Relaxed structures from a DFT study of these cases:
- HfCl4 adsorbed on a full inhibitor layer of (dimethylamino)trimethylsilane (bound by SiMe3(NMe2) + H* → SiC3H9* + C2H7N; 3.9 per nm²) on amorphous Ta2O5 with 4.7 OH per nm²
- the reaction O-[C3H9Si]* + HfCl4 → O-HfCl3* + [C3H9Si]Cl at a full inhibitor layer of (dimethylamino)trimethylsilane (bound by SiMe3(NMe2) + H* → SiC3H9* + C2H7N; 3.9 per nm²) on amorphous Ta2O5 with 4.7 OH per nm²
- the reaction O-H* + HfCl4 → O-HfCl3* + HCl at a full inhibitor layer of (dimethylamino)trimethylsilane (bound by SiMe3(NMe2) + H* → SiC3H9* + C2H7N; 3.9 per nm²) on amorphous Ta2O5 with 4.7 OH per nm²
- HfCl4 adsorbed on a full inhibitor layer of (dimethylamino)trimethylsilane (bound by SiMe3(NMe2) + H* → SiC3H9* + C2H7N; 3.9 per nm²), less one molecule per cell, on amorphous Ta2O5 with 4.7 OH per nm²
- the reaction O-H* + HfCl4 → O-HfCl3* + HCl at a full inhibitor layer of (dimethylamino)trimethylsilane (bound by SiMe3(NMe2) + H* → SiC3H9* + C2H7N; 3.9 per nm²), less one molecule per cell, on amorphous Ta2O5 with 4.7 OH per nm²
- the reaction O-[C3H9Si]* + HfCl4 → O-HfCl3* + [C3H9Si]Cl at a full inhibitor layer of (dimethylamino)trimethylsilane (bound by SiMe3(NMe2) + H* → SiC3H9* + C2H7N; 3.9 per nm²), less one molecule per cell, on amorphous Ta2O5 with 4.7 OH per nm²

They can include metastable forms and reference structures, such as a clean host or a free molecule. Learned potentials proposed many of the starting structures, and made any amorphous part.

A slab (C12Cl4H44HfO66Si4Ta24), relaxed in r2SCAN+rVV10 with the first 49 atoms held:
155
Lattice="11.1278 0 0 -0.443 11.4116 0 0 0 32.5" pbc="T T F"
H 3.724 9.519 6
H 2.882 7.387 6.176
O 2.842 9.295 6.318
O 2.924 6.495 6.567
H 0.595 9.244 6.573
H 1.854 0.684 7.546
O 0.745 9.534 7.479
H 6.773 5.905 7.679
O 9.882 7.999 7.74
O 7.698 6.181 7.752
O 4.599 10.291 7.785
O 2.536 0.328 8.125
O 4.84 5.154 8.054
Ta 2.679 9.712 8.248
Ta 3.183 6.081 8.387
O 7.596 0.341 8.471
O 9.711 10.951 8.577
H 5.228 4.593 8.747
O 1.61 5.16 8.701
O 10.525 2.332 8.774
O 10.202 5.142 8.752
Ta 9.133 6.652 8.841
O 3.209 7.957 8.753
Ta 5.841 0.005 9.033
O 1.934 2.64 8.963
Ta 10.502 9.309 9.037
O 4.866 1.625 9.154
Ta 9.224 1.087 9.33
Ta 0.371 3.85 9.551
O 7.918 2.576 9.663
O 1.227 9.525 9.707
Ta 3.028 1.444 9.814
O 8.508 8.423 9.819
O 3.427 10.754 9.916
O -0.254 7.551 10.129
O 3.652 5.793 10.381
O 8.093 5.995 10.474
O 5.946 4.169 10.618
O 5.814 10.594 10.649
Ta 7.89 4.029 10.814
O 9.86 3.814 10.904
O 9.649 0.663 11.041
O 5.704 8.032 10.97
O 10.435 9.963 11.014
O 1.763 1.004 11.234
O 3.557 2.826 11.165
O 1.224 3.877 11.188
Ta 7.494 7.897 11.373
O 2.809 8.551 11.393
Ta 4.32 4.611 11.551
Ta 0.808 8.414 11.562
Ta 4.378 9.51 11.609
Ta -0.213 11.408 12.199
O 1.255 6.778 12.461
O 7.715 9.396 12.468
O 3.761 11.19 12.515
O -0.061 2.033 12.56
O 7.992 3.493 12.588
Ta 1.939 2.724 12.706
O 10.212 8.084 12.732
O 0.982 9.978 12.732
O 5.355 5.552 12.867
Ta 10.007 3.581 13.011
O 2.919 4.608 12.966
O 9.918 5.422 12.998
O 7.691 6.826 13.007
O 4.837 8.998 13.358
O 9.65 11.123 13.629
O 1.623 0.875 13.732
O 3.566 2.279 13.674
O 0.763 3.922 13.806
Ta 3.464 0.37 14.075
Ta 1.728 5.808 14.082
Ta 9.627 7.011 14.09
Ta 8.183 10.162 14.18
O 6.638 11.243 14.192
Ta 6.475 5.951 14.31
O 2.984 7.199 14.423
O 9.401 3.232 14.816
O 0.115 6.612 14.931
O 8.651 8.494 14.972
O 2.938 10.067 15.013
O 6.252 4.267 15.203
O 8.294 5.697 15.192
Ta 4.069 8.537 15.157
O 5.623 7.187 15.298
O 4.848 0.781 15.442
H 0.444 0.431 15.494
H -0.027 10.095 15.582
O 2.219 5.054 15.775
Ta 7.954 3.803 15.913
Ta 6.551 0.317 16.015
O 7.313 2.041 16.141
O 5.617 9.698 16.089
O 8.155 10.955 16.133
H 1.532 2.189 16.192
C -0.107 11.006 16.178
H 3.306 2.091 16.309
C 2.398 2.408 16.821
H 0.529 8.632 16.87
H 5.854 9.257 16.919
H 0.739 11.025 16.866
O 3.644 8.132 16.98
H 10.166 2.24 17.074
Si 2.477 4.234 17.164
H 0.957 6.973 17.218
Si 9.469 11.197 17.159
H 4.944 4.138 17.306
H 2.731 10.857 17.485
H 4.359 5.774 17.567
C 0.922 7.975 17.643
H 2.301 1.826 17.742
O 8.109 4.205 17.725
C 9.913 1.512 17.848
C 4.16 4.724 17.799
O 6.361 0.202 17.962
H 0.167 4.363 17.984
H 9.971 6.427 18.107
H 8.361 7.142 18.066
H 9.418 8.962 18.119
Si 2.601 8.487 18.206
H 8.977 1.799 18.325
C 1.146 4.567 18.426
C 2.687 10.341 18.444
H 0.225 7.975 18.478
C 9.473 9.965 18.531
H 10.698 1.566 18.609
H 5.163 2.566 18.747
C 9.068 6.593 18.693
H 1.126 5.571 18.845
H 4.238 4.607 18.879
H 3.586 10.611 19.001
H 1.86 10.74 19.036
H 10.424 10.058 19.064
Si 8.304 4.997 19.196
H 1.281 3.864 19.254
Cl 6.299 8.8 19.332
H 8.681 10.077 19.263
H 5.99 5.892 19.418
H 9.317 7.224 19.548
H 3.059 6.518 19.644
C 3.008 7.597 19.791
Hf 5.838 11.056 19.799
Cl 4.8 2.003 19.854
H 10.25 3.595 19.891
C 6.677 5.313 20.032
H 3.943 7.921 20.245
C 9.341 3.978 20.347
H 6.18 4.4 20.363
H 2.209 7.793 20.513
H 8.775 3.134 20.741
Cl 8.115 0.515 20.922
H 6.889 5.905 20.928
H 9.63 4.605 21.197
Cl 4.27 10.732 21.565

A slab (C12Cl3H43HfO66Si4Ta24), relaxed in r2SCAN+rVV10 with the first 49 atoms held:
153
Lattice="11.1278 0 0 -0.443 11.4116 0 0 0 32.5" pbc="T T F"
H 3.724 9.519 6
H 2.882 7.387 6.176
O 2.842 9.295 6.318
O 2.924 6.495 6.567
H 0.595 9.244 6.573
H 1.854 0.684 7.546
O 0.745 9.534 7.479
H 6.773 5.905 7.679
O 9.882 7.999 7.74
O 7.698 6.181 7.752
O 4.599 10.291 7.785
O 2.536 0.328 8.125
O 4.84 5.154 8.054
Ta 2.679 9.712 8.248
Ta 3.183 6.081 8.387
O 7.596 0.341 8.471
O 9.711 10.951 8.577
H 5.228 4.593 8.747
O 1.61 5.16 8.701
O 10.525 2.332 8.774
O 10.202 5.142 8.752
Ta 9.133 6.652 8.841
O 3.209 7.957 8.753
Ta 5.841 0.005 9.033
O 1.934 2.64 8.963
Ta 10.502 9.309 9.037
O 4.866 1.625 9.154
Ta 9.224 1.087 9.33
Ta 0.371 3.85 9.551
O 7.918 2.576 9.663
O 1.227 9.525 9.707
Ta 3.028 1.444 9.814
O 8.508 8.423 9.819
O 3.427 10.754 9.916
O -0.254 7.551 10.129
O 3.652 5.793 10.381
O 8.093 5.995 10.474
O 5.946 4.169 10.618
O 5.814 10.594 10.649
Ta 7.89 4.029 10.814
O 9.86 3.814 10.904
O 9.649 0.663 11.041
O 5.704 8.032 10.97
O 10.435 9.963 11.014
O 1.763 1.004 11.234
O 3.557 2.826 11.165
O 1.224 3.877 11.188
Ta 7.494 7.897 11.373
O 2.809 8.551 11.393
Ta 4.317 4.61 11.55
Ta 0.808 8.402 11.568
Ta 4.373 9.515 11.609
Ta -0.202 11.401 12.197
O 1.255 6.778 12.482
O 7.705 9.403 12.469
O 3.757 11.198 12.523
O -0.06 2.028 12.567
O 7.996 3.502 12.59
Ta 1.939 2.724 12.707
O 10.207 8.089 12.728
O 0.988 9.971 12.727
O 5.361 5.542 12.862
Ta 10.012 3.581 13.009
O 2.919 4.614 12.969
O 9.94 5.425 13.004
O 7.7 6.825 12.996
O 4.827 9.01 13.356
O 1.63 0.864 13.733
O 3.568 2.29 13.678
O 9.685 11.105 13.651
O 0.766 3.917 13.806
Ta 3.475 0.386 14.088
Ta 1.736 5.802 14.111
Ta 9.645 7.01 14.094
Ta 8.199 10.163 14.169
O 6.701 11.324 14.192
Ta 6.487 5.952 14.293
O 2.992 7.187 14.441
O 9.408 3.242 14.818
O 0.128 6.636 14.959
O 8.649 8.489 14.966
O 2.953 10.088 15.031
O 6.287 4.27 15.201
O 8.309 5.714 15.171
Ta 4.066 8.547 15.163
O 5.629 7.204 15.256
O 4.894 0.793 15.446
H 0.538 0.025 15.547
O 2.205 5.003 15.792
H -0.087 9.707 15.772
H 1.336 2.078 15.942
Ta 7.982 3.831 15.929
Ta 6.598 0.345 16.008
O 5.634 9.714 16.052
O 8.17 10.909 16.132
H 3.1 1.876 16.172
O 7.35 2.066 16.234
C -0.095 10.667 16.291
C 2.171 2.225 16.626
H 6.005 9.214 16.791
H 10.317 2.038 16.905
H 4.837 3.685 17.012
O 3.636 8.124 16.968
H 0.748 10.675 16.986
Si 2.415 4.015 17.09
Si 9.463 11.056 17.202
H 7.716 7.42 17.284
H 0.539 8.532 17.322
H 1.996 1.623 17.521
H 0.936 6.844 17.564
C 4.161 4.206 17.693
O 8.217 4.399 17.692
H 4.464 5.254 17.742
H 6.118 6.772 17.679
C 10.023 1.416 17.755
O 6.47 0.141 17.983
C 1.006 7.835 18.012
H 3.155 10.748 17.999
H 0.152 4.326 18.054
C 7.1 7.016 18.092
H 9.102 1.809 18.18
H 9.325 8.848 18.295
C 1.174 4.354 18.442
Si 2.763 8.311 18.353
H 10.802 1.518 18.517
C 9.205 9.882 18.624
H 4.261 3.761 18.684
H 6.961 7.795 18.848
C 2.855 10.12 18.843
Si 7.886 5.532 18.902
H 0.437 7.848 18.944
H 1.31 5.298 18.965
H 10.217 6.325 18.978
H 8.219 9.967 19.082
H 1.26 3.554 19.184
H 1.905 10.504 19.225
H 9.945 10.071 19.407
H 3.324 6.187 19.524
C 9.493 5.97 19.707
C 3.488 7.25 19.703
H 3.575 10.241 19.657
H 5.786 4.518 19.781
H 4.562 7.412 19.803
Hf 6.324 0.324 19.852
C 6.752 4.817 20.182
H 9.926 5.109 20.221
H 9.335 6.763 20.444
Cl 4.503 1.638 20.483
Cl 8.209 1.393 20.691
H 7.201 3.96 20.687
H 3.029 7.501 20.664
H 6.572 5.588 20.938
Cl 5.934 9.648 20.904

A slab (C12H44O66Si4Ta24), relaxed in r2SCAN+rVV10 with the first 49 atoms held:
150
Lattice="11.1278 0 0 -0.443 11.4116 0 0 0 27.5" pbc="T T F"
H 3.724 9.519 6
H 2.882 7.387 6.176
O 2.842 9.295 6.318
O 2.924 6.495 6.567
H 0.595 9.244 6.573
H 1.854 0.684 7.546
O 0.745 9.534 7.479
H 6.773 5.905 7.679
O 9.882 7.999 7.74
O 7.698 6.181 7.752
O 4.599 10.291 7.785
O 2.536 0.328 8.125
O 4.84 5.154 8.054
Ta 2.679 9.712 8.248
Ta 3.183 6.081 8.387
O 7.596 0.341 8.471
O 9.711 10.951 8.577
H 5.228 4.593 8.747
O 1.61 5.16 8.701
O 10.525 2.332 8.774
O 10.202 5.142 8.752
Ta 9.133 6.652 8.841
O 3.209 7.957 8.753
Ta 5.841 0.005 9.033
O 1.934 2.64 8.963
Ta 10.502 9.309 9.037
O 4.866 1.625 9.154
Ta 9.224 1.087 9.33
Ta 0.371 3.85 9.551
O 7.918 2.576 9.663
O 1.227 9.525 9.707
Ta 3.028 1.444 9.814
O 8.508 8.423 9.819
O 3.427 10.754 9.916
O -0.254 7.551 10.129
O 3.652 5.793 10.381
O 8.093 5.995 10.474
O 5.946 4.169 10.618
O 5.814 10.594 10.649
Ta 7.89 4.029 10.814
O 9.86 3.814 10.904
O 9.649 0.663 11.041
O 5.704 8.032 10.97
O 10.435 9.963 11.014
O 1.763 1.004 11.234
O 3.557 2.826 11.165
O 1.224 3.877 11.188
Ta 7.494 7.897 11.373
O 2.809 8.551 11.393
Ta 4.318 4.613 11.555
Ta 0.813 8.413 11.562
Ta 4.377 9.509 11.612
Ta -0.197 11.403 12.202
O 7.728 9.414 12.442
O 1.254 6.791 12.481
O 3.767 11.202 12.501
O -0.053 2.027 12.558
O 8.004 3.502 12.588
Ta 1.945 2.724 12.71
O 10.211 8.107 12.737
O 1.007 9.985 12.715
O 5.349 5.543 12.887
Ta 10.033 3.591 12.976
O 2.911 4.619 12.962
O 9.932 5.439 12.983
O 7.672 6.829 13.002
O 4.81 8.996 13.361
O 3.576 2.298 13.666
O 9.741 11.097 13.695
O 1.631 0.88 13.757
O 0.764 3.926 13.804
Ta 3.486 0.389 14.065
Ta 1.724 5.808 14.103
Ta 9.631 7.012 14.079
Ta 8.219 10.166 14.141
O 6.757 11.339 14.148
Ta 6.459 5.966 14.33
O 2.987 7.189 14.454
O 9.429 3.219 14.776
O 8.592 8.466 14.945
O 0.112 6.626 14.955
O 2.921 10.092 15.004
O 6.273 4.289 15.241
O 8.302 5.706 15.158
Ta 4.029 8.562 15.177
O 5.602 7.196 15.338
O 4.906 0.769 15.384
O 2.228 5.032 15.774
Ta 8.015 3.807 15.871
H 0.123 10.477 15.897
Ta 6.613 0.348 15.984
O 5.636 9.699 15.984
H 1.635 2.086 16.085
O 8.124 10.836 16.141
O 7.384 2.054 16.187
H 3.409 2.085 16.315
H 6.266 9.099 16.399
H 10.618 8.936 16.493
H 10.441 1.75 16.834
C 2.452 2.352 16.761
C -0.331 9.977 16.758
O 3.553 8.268 17.011
Si 2.427 4.168 17.152
H 4.875 4.36 17.379
H 8.979 7.39 17.352
H 2.264 10.902 17.37
Si 9.279 10.86 17.36
H 10.457 6.439 17.453
O 8.437 4.272 17.621
H 0.403 9.983 17.565
C 10.136 1.221 17.741
H 2.336 1.771 17.678
O 6.424 0.188 17.893
H 0.066 4.086 17.856
C 4.015 4.703 17.958
H 4.062 5.794 18.007
C 9.612 6.813 18.033
H 9.288 1.748 18.183
C 0.998 4.422 18.316
H 6.429 6.553 18.306
C 2.784 10.727 18.311
H 3.652 11.387 18.32
H 10.972 1.271 18.445
H 5.778 10.819 18.412
Si 3.243 8.929 18.489
H 1.04 7.836 18.572
H 0.871 5.449 18.651
H 8.044 9.126 18.666
Si 8.596 5.457 18.792
H 9.992 7.499 18.791
C 8.585 10.048 18.893
H 4.104 4.305 18.973
H 5.693 8.97 19.061
H 2.121 11.036 19.126
H 1.167 3.799 19.2
C 6.92 6.139 19.191
C 1.859 7.968 19.28
H 7.911 10.726 19.419
H 6.253 5.391 19.621
H 2.199 6.978 19.591
C 4.752 8.792 19.59
H 9.397 9.784 19.576
H 7.032 6.948 19.917
H 4.833 7.794 20.024
H 10.199 4.078 20.102
H 1.469 8.483 20.162
C 9.298 4.651 20.312
H 4.687 9.509 20.413
H 8.555 3.976 20.744
H 9.543 5.403 21.067

A slab (C12Cl4H44HfO66Si4Ta24), relaxed in r2SCAN+rVV10 with the first 49 atoms held:
155
Lattice="11.1278 0 0 -0.443 11.4116 0 0 0 32.5" pbc="T T F"
H 3.724 9.519 6
H 2.882 7.387 6.176
O 2.842 9.295 6.318
O 2.924 6.495 6.567
H 0.595 9.244 6.573
H 1.854 0.684 7.546
O 0.745 9.534 7.479
H 6.773 5.905 7.679
O 9.882 7.999 7.74
O 7.698 6.181 7.752
O 4.599 10.291 7.785
O 2.536 0.328 8.125
O 4.84 5.154 8.054
Ta 2.679 9.712 8.248
Ta 3.183 6.081 8.387
O 7.596 0.341 8.471
O 9.711 10.951 8.577
H 5.228 4.593 8.747
O 1.61 5.16 8.701
O 10.525 2.332 8.774
O 10.202 5.142 8.752
Ta 9.133 6.652 8.841
O 3.209 7.957 8.753
Ta 5.841 0.005 9.033
O 1.934 2.64 8.963
Ta 10.502 9.309 9.037
O 4.866 1.625 9.154
Ta 9.224 1.087 9.33
Ta 0.371 3.85 9.551
O 7.918 2.576 9.663
O 1.227 9.525 9.707
Ta 3.028 1.444 9.814
O 8.508 8.423 9.819
O 3.427 10.754 9.916
O -0.254 7.551 10.129
O 3.652 5.793 10.381
O 8.093 5.995 10.474
O 5.946 4.169 10.618
O 5.814 10.594 10.649
Ta 7.89 4.029 10.814
O 9.86 3.814 10.904
O 9.649 0.663 11.041
O 5.704 8.032 10.97
O 10.435 9.963 11.014
O 1.763 1.004 11.234
O 3.557 2.826 11.165
O 1.224 3.877 11.188
Ta 7.494 7.897 11.373
O 2.809 8.551 11.393
Ta 4.323 4.624 11.558
Ta 0.817 8.422 11.567
Ta 4.379 9.51 11.62
Ta 0.24 0.008 12.187
O 7.783 9.421 12.384
O 1.249 6.803 12.491
O 3.739 11.209 12.477
O -0.075 2.048 12.561
O 8.003 3.494 12.598
Ta 1.934 2.741 12.704
O 1.017 10.007 12.704
O 10.219 8.141 12.799
O 9.906 5.456 12.932
O 5.314 5.649 12.856
Ta 10.014 3.597 13.024
O 2.922 4.621 12.972
O 7.666 6.834 13.001
O 4.8 9.03 13.382
O 3.564 2.288 13.652
O 9.751 11.111 13.685
O 1.594 0.901 13.756
O 0.768 3.951 13.803
Ta 3.437 0.381 14.034
Ta 1.735 5.809 14.116
Ta 9.629 6.968 14.069
Ta 8.28 10.087 14.109
O 6.685 11.094 14.051
Ta 6.405 6.058 14.322
O 2.97 7.242 14.442
O 9.468 3.377 14.844
O 0.1 6.578 14.946
O 8.547 8.409 14.94
O 2.877 10.114 15.008
O 6.127 4.352 15.143
O 8.211 5.701 15.187
Ta 3.985 8.588 15.207
O 4.89 0.739 15.337
O 7.36 2.016 15.42
O 5.605 7.32 15.353
H 0.281 10.438 15.616
Ta 6.627 0.339 15.781
Ta 7.833 3.787 15.784
O 2.266 5.111 15.796
O 8.148 10.846 16.046
H 1.876 2.317 16.069
H 10.61 8.942 16.12
H 3.65 2.285 16.244
O 5.53 9.83 16.232
H 10.626 1.722 16.406
C -0.246 9.948 16.435
H 6.188 9.197 16.549
C 2.714 2.525 16.742
O 3.468 8.263 17.013
Si 9.446 10.902 17.13
Si 2.673 4.325 17.193
H 10.093 5.488 17.235
H 9.281 7.051 17.199
H 5.133 4.568 17.325
H 0.462 9.815 17.256
H 2.041 10.857 17.349
C 10.377 1.263 17.367
H 2.619 1.892 17.622
O 7.644 3.652 17.631
H 4.316 6.106 17.611
O 6.832 0.865 17.771
H 9.601 1.863 17.844
C 4.28 5.034 17.819
C 9.968 6.427 17.775
H -0.182 6.907 17.77
H 3.616 11.398 17.856
H 0.136 1.32 18.005
H 0.441 4.037 18.192
C 2.769 10.783 18.152
H 6.469 0.192 18.366
C 1.377 4.496 18.509
Si 3.289 9.033 18.473
H 9.094 8.95 18.53
H 6.869 6.067 18.722
C 8.969 10.021 18.694
H 1.175 5.519 18.818
H 5.74 9.371 18.84
H 4.377 4.886 18.897
H 7.468 7.701 18.992
H 1.044 8.113 19.016
H 7.957 10.212 19.047
H 2.346 11.237 19.052
Hf 6.987 2.663 19.28
Cl 4.725 1.993 19.435
H 1.724 3.943 19.388
C 7.467 6.685 19.392
C 4.888 9.035 19.435
Si 9.244 6.17 19.476
C 2.024 8.137 19.496
H 9.647 10.313 19.501
H 2.334 7.11 19.697
H 5.132 8.044 19.821
Cl 9.462 4.11 19.972
H 4.794 9.712 20.29
H 6.983 6.704 20.365
H 1.905 8.64 20.46
Cl 8.157 1.101 20.578
H 10.132 8.089 20.745
C 10.122 7.005 20.879
Cl 6.381 4.167 21.005
H 0.025 6.663 20.977
H 9.598 6.783 21.811

A slab (C9Cl3H35HfO66Si3Ta24), relaxed in r2SCAN+rVV10 with the first 49 atoms held:
141
Lattice="11.1278 0 0 -0.443 11.4116 0 0 0 32.5" pbc="T T F"
H 3.724 9.519 6
H 2.882 7.387 6.176
O 2.842 9.295 6.318
O 2.924 6.495 6.567
H 0.595 9.244 6.573
H 1.854 0.684 7.546
O 0.745 9.534 7.479
H 6.773 5.905 7.679
O 9.882 7.999 7.74
O 7.698 6.181 7.752
O 4.599 10.291 7.785
O 2.536 0.328 8.125
O 4.84 5.154 8.054
Ta 2.679 9.712 8.248
Ta 3.183 6.081 8.387
O 7.596 0.341 8.471
O 9.711 10.951 8.577
H 5.228 4.593 8.747
O 1.61 5.16 8.701
O 10.525 2.332 8.774
O 10.202 5.142 8.752
Ta 9.133 6.652 8.841
O 3.209 7.957 8.753
Ta 5.841 0.005 9.033
O 1.934 2.64 8.963
Ta 10.502 9.309 9.037
O 4.866 1.625 9.154
Ta 9.224 1.087 9.33
Ta 0.371 3.85 9.551
O 7.918 2.576 9.663
O 1.227 9.525 9.707
Ta 3.028 1.444 9.814
O 8.508 8.423 9.819
O 3.427 10.754 9.916
O -0.254 7.551 10.129
O 3.652 5.793 10.381
O 8.093 5.995 10.474
O 5.946 4.169 10.618
O 5.814 10.594 10.649
Ta 7.89 4.029 10.814
O 9.86 3.814 10.904
O 9.649 0.663 11.041
O 5.704 8.032 10.97
O 10.435 9.963 11.014
O 1.763 1.004 11.234
O 3.557 2.826 11.165
O 1.224 3.877 11.188
Ta 7.494 7.897 11.373
O 2.809 8.551 11.393
Ta 4.33 4.628 11.56
Ta 0.817 8.421 11.566
Ta 4.376 9.511 11.627
Ta 0.231 0.005 12.195
O 7.779 9.422 12.39
O -0.069 2.041 12.536
O 1.258 6.794 12.475
O 3.723 11.206 12.482
O 8.013 3.517 12.601
Ta 1.942 2.726 12.699
O 1.026 10.015 12.702
O 10.248 8.146 12.805
O 9.928 5.473 12.92
O 5.328 5.634 12.873
Ta 10.05 3.611 12.98
O 2.928 4.61 12.957
O 7.677 6.839 13
O 4.781 9.033 13.391
O 3.543 2.269 13.674
O 9.735 11.103 13.694
O 1.567 0.897 13.763
O 0.773 3.945 13.784
Ta 3.397 0.352 14.039
Ta 1.752 5.802 14.097
Ta 9.654 6.971 14.076
Ta 8.253 10.092 14.118
O 6.641 11.093 14.051
Ta 6.418 6.067 14.338
O 2.97 7.237 14.442
O 9.51 3.328 14.795
O 8.559 8.418 14.925
O 0.117 6.553 14.962
O 2.851 10.104 15.036
O 6.154 4.397 15.211
O 8.26 5.702 15.164
Ta 3.974 8.583 15.229
O 5.616 7.346 15.349
O 4.836 0.744 15.351
O 7.324 2.023 15.373
H -0.046 9.856 15.644
Ta 7.908 3.775 15.717
O 2.326 5.022 15.722
Ta 6.582 0.357 15.76
O 8.074 10.821 16.066
H 10.807 1.348 16.346
H 1.837 2.059 16.281
O 5.472 9.863 16.274
H 3.588 2.294 16.488
H 6.13 9.257 16.64
C 10.698 9.633 16.643
H 10.437 8.575 16.695
C 2.61 2.466 16.939
O 3.431 8.221 17.009
Si 2.386 4.293 17.2
Si 9.318 10.746 17.219
C 10.429 1.059 17.332
H 0.407 9.783 17.33
H -0.035 4.111 17.511
H 9.686 1.796 17.631
O 7.949 3.596 17.553
H 4.78 4.542 17.587
O 6.686 1.011 17.772
H 2.578 1.924 17.887
H 3.63 11.175 17.892
H 0.127 1.122 18.044
C 0.76 4.646 18.041
H 0.519 5.71 18.017
H 3.953 6.038 17.977
H 1.934 10.808 18.023
C 3.89 4.955 18.076
H 6.069 0.501 18.321
C 2.903 10.619 18.487
Si 3.307 8.8 18.562
H 8.265 8.991 18.576
C 8.595 10.017 18.766
H 1.006 7.952 18.91
H 5.727 9.179 19.002
H 0.745 4.314 19.082
H 3.931 4.689 19.133
Hf 7.127 2.742 19.165
H 7.755 10.588 19.161
H 5.28 7.511 19.371
C 4.941 8.548 19.425
C 1.953 7.886 19.45
H 2.885 11.056 19.488
H 2.191 6.829 19.581
H 9.351 9.971 19.554
Cl 5.037 2 20.03
Cl 6.963 4.839 20.202
Cl 8.797 1.746 20.417
H 1.8 8.317 20.443
H 4.856 8.81 20.483
